Ba3MgO4 (R-3c)

Ba3MgO4 was derived from Ba3ZnO4 (R-3c; itself a constructed crystal) by replacing Zn by Mg.

We optimised the atoms and lattice with plane-wave r2SCAN in our DFT code, keeping the symmetry. We then ran G0W0@r2SCAN (VASP) on the result. For comparison we relaxed it with PBEsol (our DFT code).

Computing times, on virtual CPUs of a shared AMD EPYC server
Method | k-points | One run
r2SCAN (our DFT code) | 4×4×4 | 50 s on 1 CPU
PBEsol (our DFT code) | 4×4×4 | 36 s on 1 CPU
r2SCAN+D4 (our DFT code) | 4×4×4 | 18 s on 1 CPU
HSE12s (VASP) | 2×2×2 | not given
HSE06 (VASP) | 2×2×2 | not given
G0W0@r2SCAN (VASP) | 2×2×2 | not given
evGW@r2SCAN (VASP) | 2×2×2 | not given
G0W0+BSE (VASP) | 4×4×4 | not given
One run is the wall time to compute the 16-atom cell from scratch, at fixed geometry with those k-points, plus any analysis of its bands, orbitals and charges, which differs between methods. The time of a method with +BSE in its name includes its semilocal bands and screening, but not the run whose gap it borrows.

The G0W0@r2SCAN gap is rough, as its basis and k-mesh aren't fully converged. A static permittivity above about 25 can be sensitive to the pseudopotential for Ba. Programs then differ by 10 to 40%, and two that agree can share an error.

The crystal is trigonal (R-3c). Its primitive cell in POSCAR format:
Ba3MgO4
1.0
3.9951 2.3066 5.4626
-3.9951 2.3066 5.4626
0 -4.6131 5.4626
O Mg Ba
8 2 6
Direct
0 0 0
0.5 0.5 0.5
0.0141 0.4859 0.25
0.9859 0.5141 0.75
0.25 0.0141 0.4859
0.75 0.9859 0.5141
0.4859 0.25 0.0141
0.5141 0.75 0.9859
0.25 0.25 0.25
0.75 0.75 0.75
0.665 0.835 0.25
0.335 0.165 0.75
0.25 0.665 0.835
0.75 0.335 0.165
0.835 0.25 0.665
0.165 0.75 0.335

Band gap (eV): r2SCAN gives 2.52, G0W0@r2SCAN gives 3.43, PBEsol gives 2.01
Formation energy (eV/atom): r2SCAN gives −2.680, PBEsol gives −2.514
Volume per atom (Å³): r2SCAN gives 18.88, PBEsol gives 18.32
Mean static permittivity: r2SCAN gives 28.8, PBEsol gives 36.4

In r2SCAN the gap is direct; the valence edge is mainly O p; the conduction edge is mainly Ba s and Ba d. evGW@r2SCAN tends to overestimate gaps. The self-consistent evGW@r2SCAN in the program VASP gives a band gap of 3.68 eV. Excitons were added by the Bethe-Salpeter equation (G0W0+BSE, in VASP), on r2SCAN bands moved rigidly to the gap of G0W0@r2SCAN. The equation's k-mesh and limited bands can put its refractive index 5% off, or 10% near the absorption edge. Too narrow a borrowed gap puts the excitons too low by as much, and an index too high. In G0W0+BSE, the mean refractive index at 589 nm is 2.05.

At 0 K, r2SCAN finds no imaginary vibration at the zone centre.